Relaxed point defects in Hf2Al4C5 (R-3m)

Each is one defect in a periodic cell, named by the atoms that it adds and removes. Nearby atoms may have rearranged, and its site needn't be the most stable one. Unless it was free, the lattice is the bulk crystal's, which may come from another functional.

One interstitial Ga atom (Al28C35GaHf14), relaxed in r2SCAN with the lattice free:
78
Lattice="-8.3141 -2.882 0.0026 6.6499 -5.76 -0.004 24.9346 -4.7934 13.654" pbc="T T T"
Hf -1.696 -6.723 1.242
Hf 1.655 -6.716 1.233
Hf -3.352 -3.842 1.246
Hf 3.323 -3.834 1.242
Hf 1.641 -0.935 1.234
Hf 4.965 -6.69 1.25
Hf -0.019 -3.828 1.307
C 8.29 -4.85 2.649
C 6.663 -7.665 2.695
C 3.226 -7.62 2.65
C -1.666 -4.825 2.699
C 1.625 -4.772 2.716
C 4.964 -4.795 2.678
C 3.368 -1.879 2.657
Ga 4.787 -8.525 3.462
Al 8.466 -8.528 3.467
Al 8.296 -3.065 3.467
Al 6.623 -5.754 3.582
Al 3.291 -5.723 3.587
Al 9.944 -5.747 3.572
Al 4.983 -2.883 3.584
Al 6.615 -9.58 4.703
C 8.189 -8.681 5.448
C 8.286 -2.751 5.449
C 11.53 -8.64 5.539
C 3.352 -5.811 5.545
C 13.372 -5.799 5.472
C 6.654 -5.667 5.541
C 9.952 -5.743 5.531
Al 9.882 -7.675 5.888
Al 4.962 -4.787 5.894
Al 11.656 -4.837 5.901
Al 8.312 -4.72 5.89
Al 13.139 -7.74 6.025
Al 16.731 -7.743 6.015
Al 6.629 -7.51 6.028
Al 9.948 -5.745 7.714
Al 18.315 -8.67 7.791
Al 11.542 -8.647 7.793
Al 6.64 -5.673 7.797
Al 14.938 -8.602 7.891
Al 13.289 -5.752 7.922
Al 16.582 -5.753 7.891
C 14.963 -10.511 8.04
C 9.907 -7.658 8.042
C 11.623 -4.821 8.048
C 13.245 -7.681 8.059
C 16.629 -7.679 8.056
C 19.925 -7.663 8.073
C 14.937 -4.749 8.06
Al 18.245 -10.554 10.005
Al 14.955 -10.548 10.004
Al 13.249 -7.682 10.024
Al 16.624 -7.678 10.02
Al 19.926 -7.664 10.013
Al 14.942 -4.753 10.024
Al 18.258 -4.765 10.003
C 19.926 -11.506 10.837
C 14.939 -8.623 10.848
C 16.6 -5.742 10.847
C 18.264 -8.631 10.871
C 21.597 -8.616 10.87
C 24.912 -8.622 10.877
C 19.917 -5.741 10.87
Hf 21.587 -12.465 12.262
Hf 19.92 -9.584 12.274
Hf 23.257 -9.578 12.287
Hf 26.569 -9.579 12.286
Hf 18.266 -6.697 12.272
Hf 21.594 -6.708 12.274
Hf 24.915 -6.709 12.287
C 21.588 -10.545 13.594
C 24.911 -10.543 13.597
C 28.241 -10.539 13.591
C 16.597 -7.664 13.596
C 19.927 -7.664 13.59
C 23.256 -7.66 13.61
C 26.58 -7.668 13.597
